Relaxed crystal structures

Ca2GeS4 (Pnma), relaxed in r2SCAN+rVV10:
{"group": "Pnma", "cell": {"a": 13.593, "b": 8.163, "c": 6.308}, "sites": [["Ca", "4a", 0, 0, 0], ["Ca", "4c", 0.2269, 0.25, 0.4831], ["Ge", "4c", 0.4069, 0.25, 0.908], ["S", "4c", 0.0583, 0.25, 0.7298], ["S", "4c", 0.4076, 0.25, 0.256], ["S", "8d", 0.1691, 0.5365, 0.2602]]}

ZnAl2S4 (Fd-3m), relaxed in r2SCAN+rVV10:
{"group": "Fd-3m", "origin": 2, "cell": {"a": 9.986}, "sites": [["Zn", "8a", 0.125, 0.125, 0.125], ["Al", "16d", 0.5, 0.5, 0.5], ["S", "32e", 0.2593, 0.2593, 0.2593]]}

BeAl2S4 (Fd-3m), relaxed in r2SCAN+rVV10:
{"group": "Fd-3m", "origin": 2, "cell": {"a": 9.707}, "sites": [["Be", "8a", 0.125, 0.125, 0.125], ["Al", "16d", 0.5, 0.5, 0.5], ["S", "32e", 0.2537, 0.2537, 0.2537]]}

MgAl2S4 (Fd-3m), relaxed in r2SCAN+rVV10:
{"group": "Fd-3m", "origin": 2, "cell": {"a": 10.15}, "sites": [["Mg", "8a", 0.125, 0.125, 0.125], ["Al", "16d", 0.5, 0.5, 0.5], ["S", "32e", 0.2617, 0.2617, 0.2617]]}

BeAl2S4 (Pnma), relaxed in r2SCAN+rVV10:
{"group": "Pnma", "cell": {"a": 11.921, "b": 6.894, "c": 5.61}, "sites": [["Al", "4a", 0, 0, 0], ["Al", "4c", 0.2636, 0.25, 1.0029], ["Be", "4c", 0.0877, 0.25, 0.4188], ["S", "4c", 0.0897, 0.25, 0.7854], ["S", "4c", 0.4281, 0.25, 0.2428], ["S", "8d", 0.1649, 0.0106, 0.2525]]}

CdAl2S4 (Fd-3m), relaxed in r2SCAN+rVV10:
{"group": "Fd-3m", "origin": 2, "cell": {"a": 10.261}, "sites": [["Cd", "8a", 0.125, 0.125, 0.125], ["Al", "16d", 0.5, 0.5, 0.5], ["S", "32e", 0.2642, 0.2642, 0.2642]]}

BeB2S4 (I-4), relaxed in r2SCAN+rVV10:
{"group": "I-4", "cell": {"a": 4.701, "c": 8.88}, "sites": [["Be", "2a", 0, 0, 0], ["B", "2b", 0, 0, 0.5], ["B", "2c", 0, 0.5, 0.25], ["S", "8g", 0.2559, 0.2744, 0.129]]}

ZnB2S4 (I-4), relaxed in r2SCAN+rVV10:
{"group": "I-4", "cell": {"a": 5.016, "c": 8.634}, "sites": [["Zn", "2a", 0, 0, 0], ["B", "2b", 0, 0, 0.5], ["B", "2c", 0, 0.5, 0.25], ["S", "8g", 0.2631, 0.3005, 0.1342]]}

BeGa2S4 (I-4), relaxed in r2SCAN+rVV10:
{"group": "I-4", "cell": {"a": 5.077, "c": 10.287}, "sites": [["Be", "2a", 0, 0, 0], ["Ga", "2b", 0, 0, 0.5], ["Ga", "2c", 0, 0.5, 0.25], ["S", "8g", 0.2472, 0.2258, 0.1245]]}
